Relaxed structures from a DFT study of TaCl5 adsorbed on bare CoSi2(111), ending in a Si-Co-Si trilayer

They can include metastable forms and reference structures, such as a clean host or a free molecule. Learned potentials proposed many of the starting structures, and made any amorphous part.

A slab (Cl5Co27Si54Ta), relaxed in r2SCAN+rVV10 with the first 27 atoms held:
87
Lattice="11.2586 0 0 -5.6293 9.7502 0 0 0 29" pbc="T T F"
Si 0 0 5
Si 3.753 0 5
Si 7.506 0 5
Si -1.876 3.25 5
Si 1.876 3.25 5
Si 5.629 3.25 5
Si -3.753 6.5 5
Si 0 6.5 5
Si 3.753 6.5 5
Co 0 2.167 5.766
Co 3.753 2.167 5.766
Co 7.506 2.167 5.766
Co -1.876 5.417 5.766
Co 1.876 5.417 5.766
Co 5.629 5.417 5.766
Co -3.753 8.667 5.766
Co 0 8.667 5.766
Co 3.753 8.667 5.766
Si 1.876 1.083 6.532
Si 5.629 1.083 6.532
Si 9.382 1.083 6.532
Si 0 4.333 6.532
Si 3.753 4.333 6.532
Si 7.506 4.333 6.532
Si -1.876 7.583 6.532
Si 1.876 7.583 6.532
Si 5.629 7.583 6.532
Si -0.009 2.187 8.048
Si 3.761 2.163 8.036
Si 7.51 2.164 8.027
Si -1.866 5.403 8.028
Si 1.876 5.432 8.031
Si 5.617 5.41 8.033
Si -3.736 8.666 8.045
Si -0.002 8.666 8.022
Si 3.73 8.659 8.042
Co 1.876 1.099 8.839
Co 5.651 1.07 8.841
Co 9.372 1.074 8.844
Co 7.506 4.332 8.817
Co 5.628 7.583 8.816
Co 3.734 4.326 8.852
Co 0.023 4.357 8.901
Co -1.848 7.558 8.86
Co 1.845 7.59 8.898
Si 5.628 3.247 9.613
Si 9.381 3.249 9.604
Si 3.753 6.501 9.607
Si 7.5 6.498 9.601
Si -5.629 9.748 9.614
Si -1.873 9.748 9.583
Si 7.514 0.003 9.676
Si 1.877 3.243 9.693
Si 0.005 6.5 9.708
Si 1.882 1.082 11.125
Si 5.65 1.077 11.104
Si 9.361 1.07 11.126
Si 3.758 4.329 11.129
Si 7.484 4.341 11.081
Si -1.88 7.521 11.139
Si 5.633 7.57 11.095
Si 0.032 4.378 11.201
Si 1.834 7.63 11.188
Co 5.617 3.247 11.919
Co -1.858 3.273 11.879
Co 3.723 6.508 11.889
Co 7.491 6.486 11.9
Co -5.62 9.745 11.918
Co -1.875 9.706 11.857
Co 7.514 0.036 12.052
Co 1.889 3.216 12.051
Co 0 6.494 12.375
Si -0.071 2.114 12.508
Si 3.825 2.075 12.499
Si 7.532 2.294 12.524
Si -3.762 8.648 12.544
Si 3.834 8.63 12.542
Si -1.97 5.386 12.604
Si 5.616 5.425 12.573
Si 1.943 5.469 12.63
Si -0.086 8.691 12.618
Cl 2.059 3.964 14.267
Cl 1.085 9.608 14.255
Ta -0.168 6.381 14.75
Cl -1.661 7.897 15.495
Cl -1.01 4.461 15.62
Cl 1.746 6.8 15.901

A slab (Cl5Co27Si54Ta), relaxed in r2SCAN+rVV10 with the first 27 atoms held:
87
Lattice="11.2586 0 0 -5.6293 9.7502 0 0 0 29" pbc="T T F"
Si 0 0 5
Si 3.753 0 5
Si 7.506 0 5
Si -1.876 3.25 5
Si 1.876 3.25 5
Si 5.629 3.25 5
Si -3.753 6.5 5
Si 0 6.5 5
Si 3.753 6.5 5
Co 0 2.167 5.766
Co 3.753 2.167 5.766
Co 7.506 2.167 5.766
Co -1.876 5.417 5.766
Co 1.876 5.417 5.766
Co 5.629 5.417 5.766
Co -3.753 8.667 5.766
Co 0 8.667 5.766
Co 3.753 8.667 5.766
Si 1.876 1.083 6.532
Si 5.629 1.083 6.532
Si 9.382 1.083 6.532
Si 0 4.333 6.532
Si 3.753 4.333 6.532
Si 7.506 4.333 6.532
Si -1.876 7.583 6.532
Si 1.876 7.583 6.532
Si 5.629 7.583 6.532
Si -0.004 2.175 8.041
Si 7.511 2.173 8.038
Si -1.862 5.408 8.036
Si 1.867 5.417 8.041
Si 5.624 5.398 8.044
Si -3.739 8.68 8.044
Si -0.002 8.659 8.038
Si 3.754 8.666 8.041
Si 3.758 2.163 8.052
Co 5.639 1.078 8.843
Co 9.381 1.083 8.844
Co 0.014 4.325 8.843
Co 7.513 4.335 8.822
Co -1.873 7.575 8.823
Co 1.876 7.586 8.843
Co 5.646 7.574 8.831
Co 1.88 1.108 8.879
Co 3.732 4.318 8.877
Si 3.754 6.502 9.527
Si 5.628 9.748 9.527
Si 7.508 -0.001 9.63
Si 5.642 3.246 9.564
Si -1.869 3.252 9.604
Si -3.735 6.49 9.617
Si 0.002 6.492 9.605
Si -1.866 9.741 9.561
Si 1.864 3.257 9.712
Si 5.653 1.071 11.144
Si 9.359 1.082 11.133
Si -0.01 4.341 11.123
Si 7.53 4.322 11.104
Si -1.853 7.567 11.105
Si 1.868 7.608 11.13
Si 5.666 7.561 11.118
Si 1.871 1.14 11.194
Si 3.703 4.312 11.189
Co 3.747 0.013 11.826
Co 5.615 3.251 11.83
Co 3.764 6.496 11.786
Co -5.619 9.742 11.783
Co 7.499 0.006 11.95
Co -1.863 3.237 11.894
Co -3.724 6.484 11.926
Co 0.02 6.498 11.896
Co 1.828 3.279 12.185
Si -1.858 5.406 12.55
Si 5.662 5.402 12.47
Si -3.723 8.645 12.466
Si 3.761 8.661 12.452
Si -0.045 2.132 12.592
Si 3.769 2.159 12.57
Si 7.509 2.195 12.558
Si 1.887 5.473 12.584
Si -0.019 8.652 12.557
Ta 1.655 3.387 14.711
Cl 0.295 1.332 14.78
Cl 3.869 2.074 14.754
Cl 2.817 5.513 14.836
Cl -0.278 4.526 15.165
Cl 2.076 3.036 17.015

A slab (Cl5Co27Si54Ta), relaxed in r2SCAN+rVV10 with the first 27 atoms held:
87
Lattice="11.2586 0 0 -5.6293 9.7502 0 0 0 29" pbc="T T F"
Si 0 0 5
Si 3.753 0 5
Si 7.506 0 5
Si -1.876 3.25 5
Si 1.876 3.25 5
Si 5.629 3.25 5
Si -3.753 6.5 5
Si 0 6.5 5
Si 3.753 6.5 5
Co 0 2.167 5.766
Co 3.753 2.167 5.766
Co 7.506 2.167 5.766
Co -1.876 5.417 5.766
Co 1.876 5.417 5.766
Co 5.629 5.417 5.766
Co -3.753 8.667 5.766
Co 0 8.667 5.766
Co 3.753 8.667 5.766
Si 1.876 1.083 6.532
Si 5.629 1.083 6.532
Si 9.382 1.083 6.532
Si 0 4.333 6.532
Si 3.753 4.333 6.532
Si 7.506 4.333 6.532
Si -1.876 7.583 6.532
Si 1.876 7.583 6.532
Si 5.629 7.583 6.532
Si 0.001 2.184 8.048
Si 3.757 2.155 8.032
Si 7.505 2.154 8.032
Si -1.873 5.418 8.035
Si 1.877 5.419 8.036
Si 5.631 5.399 8.041
Si -3.717 8.669 8.049
Si 0.002 8.683 8.03
Si 3.718 8.669 8.05
Co 1.88 1.083 8.836
Co 5.631 1.085 8.834
Co 9.382 1.084 8.835
Co 3.75 4.322 8.837
Co 7.515 4.32 8.837
Co 5.631 7.589 8.807
Co 0.002 4.365 8.853
Co -1.834 7.573 8.893
Co 1.838 7.574 8.892
Si 3.753 6.494 9.511
Si 7.508 6.492 9.501
Si 0.001 0.013 9.566
Si 3.764 0.008 9.624
Si 7.501 0.008 9.624
Si 1.88 3.24 9.593
Si 5.632 3.241 9.621
Si 9.386 3.24 9.599
Si 0.004 6.492 9.72
Si 1.897 1.079 11.131
Si 5.634 1.129 11.107
Si 9.37 1.08 11.129
Si 0.004 4.334 11.087
Si 3.754 4.282 11.117
Si 7.514 4.278 11.118
Si 5.631 7.586 11.093
Si -1.804 7.58 11.198
Si 1.815 7.58 11.195
Co -3.748 6.514 11.752
Co 3.755 6.515 11.765
Co -1.803 3.246 11.912
Co 1.81 3.247 11.903
Co 5.634 3.267 11.94
Co -1.856 9.746 11.92
Co 1.864 9.747 11.919
Co 5.631 9.731 11.852
Co 0.004 6.361 12.271
Si 5.631 5.438 12.448
Si -2.033 5.369 12.53
Si 2.039 5.366 12.534
Si -3.748 8.663 12.481
Si 3.752 8.662 12.483
Si 0.004 2.102 12.583
Si 7.499 2.149 12.574
Si 3.765 2.15 12.571
Si 0.005 8.777 12.609
Ta -0.003 4.467 14.15
Cl 0.007 7.303 14.388
Cl -2.412 5.027 14.693
Cl 2.409 5.003 14.696
Cl 0.022 2.056 14.839
Cl -0.006 4.692 16.521

A slab (Cl5Co27Si54Ta), relaxed in rev-vdW-DF2 with the first 27 atoms held:
87
Lattice="11.3464 0 0 -5.6732 9.8263 0 0 0 29.2262" pbc="T T F"
Si 0 0 5.039
Si 3.782 0 5.039
Si 7.564 0 5.039
Si -1.891 3.275 5.039
Si 1.891 3.275 5.039
Si 5.673 3.275 5.039
Si -3.782 6.551 5.039
Si 0 6.551 5.039
Si 3.782 6.551 5.039
Co 0 2.184 5.811
Co 3.782 2.184 5.811
Co 7.565 2.184 5.811
Co -1.891 5.459 5.811
Co 1.891 5.459 5.811
Co 5.673 5.459 5.811
Co -3.782 8.735 5.811
Co 0 8.735 5.811
Co 3.782 8.735 5.811
Si 1.891 1.091 6.583
Si 5.673 1.091 6.583
Si 9.455 1.091 6.583
Si 0 4.367 6.583
Si 3.782 4.367 6.583
Si 7.564 4.367 6.583
Si -1.891 7.642 6.583
Si 1.891 7.642 6.583
Si 5.673 7.642 6.583
Si -0.003 2.207 8.103
Si 3.786 2.185 8.1
Si 7.583 2.172 8.101
Si -1.877 5.446 8.107
Si 1.904 5.451 8.092
Si 5.674 5.454 8.099
Si -3.769 8.727 8.11
Si 0.018 8.728 8.107
Si 3.76 8.725 8.103
Co 1.884 1.093 8.898
Co 5.691 1.089 8.914
Co 9.467 1.085 8.894
Co 0.011 4.394 8.932
Co 3.798 4.358 8.906
Co 7.576 4.353 8.913
Co 1.873 7.619 8.932
Co 5.668 7.648 8.898
Co -1.858 7.623 8.978
Si 3.787 0.015 9.6
Si 7.553 6.538 9.599
Si -0.001 0.001 9.704
Si -1.873 3.266 9.694
Si 1.899 3.277 9.687
Si 5.684 3.269 9.712
Si 3.784 6.543 9.687
Si 1.909 9.815 9.694
Si 0.02 6.539 9.822
Si 1.885 1.101 11.203
Si 5.713 1.101 11.23
Si 9.467 1.085 11.202
Si 3.822 4.344 11.203
Si 7.576 4.329 11.23
Si 0.044 4.379 11.248
Si 1.903 7.599 11.248
Si 5.662 7.644 11.203
Si -1.8 7.591 11.33
Co -3.758 6.542 11.862
Co -1.871 9.811 11.863
Co -0.002 0.001 12.031
Co -1.859 3.279 11.992
Co 1.916 3.266 11.989
Co 5.712 3.253 12.045
Co 3.803 6.534 11.989
Co 1.904 9.797 11.992
Co 0.04 6.528 12.365
Si 3.788 2.188 12.645
Si 5.673 5.453 12.645
Si -3.794 8.742 12.553
Si 0.01 2.185 12.696
Si 7.614 2.155 12.714
Si -1.897 5.415 12.728
Si 1.969 5.414 12.711
Si 3.787 8.726 12.696
Si 0.036 8.762 12.728
Cl -2.49 5.873 14.831
Cl -0.658 9.046 14.832
Ta 0.032 6.532 14.958
Cl 0.443 4.319 15.406
Cl 2.154 7.283 15.407
Cl -0.721 6.967 17.159

A slab (Cl5Co27Si54Ta), relaxed in vdW-DF2 with the first 27 atoms held:
87
Lattice="11.6053 0 0 -5.8027 10.0505 0 0 0 29.8932" pbc="T T F"
Si 0 0 5.154
Si 3.869 0 5.154
Si 7.737 0 5.154
Si -1.934 3.35 5.154
Si 1.934 3.35 5.154
Si 5.802 3.35 5.154
Si -3.869 6.7 5.154
Si 0 6.7 5.154
Si 3.869 6.7 5.154
Co 0 2.234 5.944
Co 3.869 2.234 5.944
Co 7.737 2.234 5.944
Co -1.934 5.584 5.944
Co 1.934 5.584 5.944
Co 5.802 5.584 5.944
Co -3.869 8.934 5.944
Co 0 8.934 5.944
Co 3.869 8.934 5.944
Si 1.934 1.116 6.733
Si 5.802 1.116 6.733
Si 9.671 1.116 6.733
Si 0 4.466 6.733
Si 3.869 4.466 6.733
Si 7.737 4.466 6.733
Si -1.934 7.817 6.733
Si 1.934 7.817 6.733
Si 5.802 7.817 6.733
Si 3.875 2.234 8.282
Si 7.769 2.215 8.278
Si -0.005 2.267 8.285
Si -1.921 5.566 8.288
Si 1.956 5.571 8.266
Si 5.805 5.577 8.282
Si -3.85 8.923 8.295
Si 0.021 8.931 8.288
Si 3.837 8.921 8.285
Co 1.921 1.121 9.096
Co 5.833 1.116 9.117
Co 9.69 1.105 9.101
Co 7.752 4.441 9.117
Co 0.014 4.502 9.148
Co 3.888 4.455 9.115
Co 1.91 7.787 9.148
Co 5.792 7.825 9.096
Co -1.899 7.797 9.218
Si 3.874 0.034 9.788
Si 7.71 6.678 9.788
Si -1.912 3.334 9.93
Si 1.944 3.347 9.921
Si 5.819 3.34 9.944
Si 3.875 6.693 9.921
Si -5.801 10.049 9.937
Si 1.959 10.039 9.93
Si 0.025 6.686 10.086
Si 1.945 1.114 11.467
Si 5.855 1.133 11.497
Si 9.69 1.106 11.472
Si 3.929 4.431 11.469
Si 7.749 4.413 11.497
Si 0.068 4.482 11.527
Si 1.955 7.75 11.527
Si 5.811 7.808 11.468
Si -1.79 7.733 11.661
Co -3.816 6.686 12.093
Co -1.895 10.012 12.093
Co 1.976 3.329 12.27
Co 5.855 3.32 12.325
Co -1.887 3.36 12.278
Co 3.907 6.674 12.27
Co -5.792 10.044 12.305
Co 1.949 10.005 12.278
Co 0.064 6.663 12.782
Si -3.875 8.937 12.863
Si 0.02 2.219 13.012
Si 3.887 2.222 12.958
Si 7.8 2.196 13.035
Si 2.039 5.523 13.033
Si 5.821 5.573 12.958
Si 3.891 8.923 13.012
Si -1.934 5.537 13.063
Si 0.04 8.957 13.062
Cl -2.541 5.962 15.232
Cl -0.633 9.27 15.232
Ta 0.061 6.665 15.434
Cl 0.478 4.42 15.909
Cl 2.214 7.428 15.909
Cl -0.789 7.157 17.627

A slab (Cl5Co27Si54Ta), relaxed in rev-vdW-DF2 with the first 27 atoms held:
87
Lattice="11.3464 0 0 -5.6732 9.8263 0 0 0 29.2262" pbc="T T F"
Si 0 0 5.039
Si 3.782 0 5.039
Si 7.564 0 5.039
Si -1.891 3.275 5.039
Si 1.891 3.275 5.039
Si 5.673 3.275 5.039
Si -3.782 6.551 5.039
Si 0 6.551 5.039
Si 3.782 6.551 5.039
Co 0 2.184 5.811
Co 3.782 2.184 5.811
Co 7.565 2.184 5.811
Co -1.891 5.459 5.811
Co 1.891 5.459 5.811
Co 5.673 5.459 5.811
Co -3.782 8.735 5.811
Co 0 8.735 5.811
Co 3.782 8.735 5.811
Si 1.891 1.091 6.583
Si 5.673 1.091 6.583
Si 9.455 1.091 6.583
Si 0 4.367 6.583
Si 3.782 4.367 6.583
Si 7.564 4.367 6.583
Si -1.891 7.642 6.583
Si 1.891 7.642 6.583
Si 5.673 7.642 6.583
Si -0.026 2.211 8.109
Si 3.81 2.208 8.096
Si 7.551 2.189 8.086
Si 1.876 5.446 8.091
Si 5.679 5.442 8.099
Si -1.897 5.462 8.091
Si -3.765 8.73 8.112
Si 0.019 8.737 8.088
Si 3.754 8.733 8.109
Co 1.898 1.125 8.868
Co 5.685 1.088 8.902
Co 9.422 1.097 8.939
Co -0.032 4.38 8.949
Co 3.782 4.383 8.923
Co 7.575 4.356 8.911
Co -1.854 7.639 8.934
Co 1.887 7.615 8.949
Co 5.656 7.633 8.922
Si 0.009 0.015 9.568
Si 3.778 0.023 9.664
Si 1.892 3.303 9.722
Si 5.662 3.279 9.727
Si -3.775 6.546 9.656
Si 9.44 3.269 9.766
Si 0.006 6.535 9.805
Si 3.796 6.542 9.786
Si 1.877 9.805 9.752
Si 5.687 1.084 11.192
Si 9.385 1.109 11.247
Si 1.925 1.167 11.171
Si -0.063 4.384 11.234
Si 3.77 4.398 11.241
Si 7.587 4.365 11.195
Si 1.906 7.558 11.187
Si 5.663 7.624 11.241
Si -1.803 7.673 11.227
Co 0.028 0.043 11.833
Co 3.762 0.052 11.976
Co 5.68 3.274 12.037
Co -3.727 6.599 11.95
Co 1.848 3.345 12.057
Co 1.872 9.743 12.117
Co 9.398 3.24 12.166
Co 3.813 6.588 12.185
Co 0.105 6.486 12.304
Si 0.032 2.15 12.587
Si 5.806 5.437 12.624
Si -3.787 8.779 12.592
Si 7.456 2.087 12.694
Si 3.749 2.227 12.689
Si -1.905 5.557 12.71
Si 3.945 8.873 12.72
Si -0.189 8.845 12.822
Si 1.283 4.903 13.586
Ta 1.827 7.746 13.831
Cl 3.35 5.819 14.348
Cl -2.243 4.151 14.364
Cl 3.971 9.005 14.936
Cl 0.796 4.271 15.531
Cl 0.937 7.95 15.966

A slab (Cl5Co27Si54Ta), relaxed in vdW-DF2 with the first 27 atoms held:
87
Lattice="11.6053 0 0 -5.8027 10.0505 0 0 0 29.8932" pbc="T T F"
Si 0 0 5.154
Si 3.869 0 5.154
Si 7.737 0 5.154
Si -1.934 3.35 5.154
Si 1.934 3.35 5.154
Si 5.802 3.35 5.154
Si -3.869 6.7 5.154
Si 0 6.7 5.154
Si 3.869 6.7 5.154
Co 0 2.234 5.944
Co 3.869 2.234 5.944
Co 7.737 2.234 5.944
Co -1.934 5.584 5.944
Co 1.934 5.584 5.944
Co 5.802 5.584 5.944
Co -3.869 8.934 5.944
Co 0 8.934 5.944
Co 3.869 8.934 5.944
Si 1.934 1.116 6.733
Si 5.802 1.116 6.733
Si 9.671 1.116 6.733
Si 0 4.466 6.733
Si 3.869 4.466 6.733
Si 7.737 4.466 6.733
Si -1.934 7.817 6.733
Si 1.934 7.817 6.733
Si 5.802 7.817 6.733
Si 7.726 2.211 8.264
Si -0.015 2.26 8.286
Si 3.909 2.253 8.28
Si -1.928 5.576 8.283
Si 1.951 5.58 8.256
Si 5.794 5.555 8.278
Si -3.844 8.945 8.305
Si 0.015 8.937 8.281
Si 3.829 8.925 8.283
Co 5.822 1.11 9.131
Co 9.645 1.101 9.12
Co 1.942 1.158 9.091
Co 7.735 4.428 9.085
Co 0.009 4.492 9.114
Co 3.872 4.476 9.14
Co 5.778 7.806 9.133
Co -1.917 7.809 9.205
Co 1.927 7.794 9.159
Si 0 0.007 9.732
Si 7.718 6.648 9.736
Si 3.871 0.036 9.909
Si -1.933 3.352 9.889
Si 5.791 3.346 9.979
Si 1.951 3.383 9.985
Si 3.878 6.689 10.025
Si 1.935 10.033 10.009
Si 0.016 6.681 10.059
Si 0.01 4.468 11.445
Si 1.959 7.734 11.439
Si 5.89 1.129 11.493
Si 9.593 1.124 11.498
Si 2.011 1.213 11.462
Si 3.879 4.497 11.513
Si 7.767 4.465 11.45
Si 5.747 7.823 11.54
Si -1.737 7.761 11.62
Co 0.041 0.071 12.039
Co -3.82 6.781 12.024
Co -1.937 3.365 12.235
Co 3.894 0.044 12.271
Co 5.84 3.345 12.343
Co 1.929 3.403 12.394
Co 1.955 9.996 12.438
Co 3.921 6.744 12.46
Co 0.162 6.591 12.592
Si -3.855 9.013 12.764
Si -0.018 2.261 12.876
Si 5.955 5.573 12.874
Si 3.86 2.279 13.037
Si -1.973 5.593 13.047
Si 7.77 2.233 13.062
Si 4.09 9.122 13.148
Si -0.167 9.075 13.183
Si 1.247 4.95 13.968
Ta 1.889 7.913 14.093
Cl 3.372 5.964 14.848
Cl -2.601 5.869 15.083
Cl 4.67 9.364 15.248
Cl 0.532 4.368 15.874
Cl 1.23 8.347 16.315
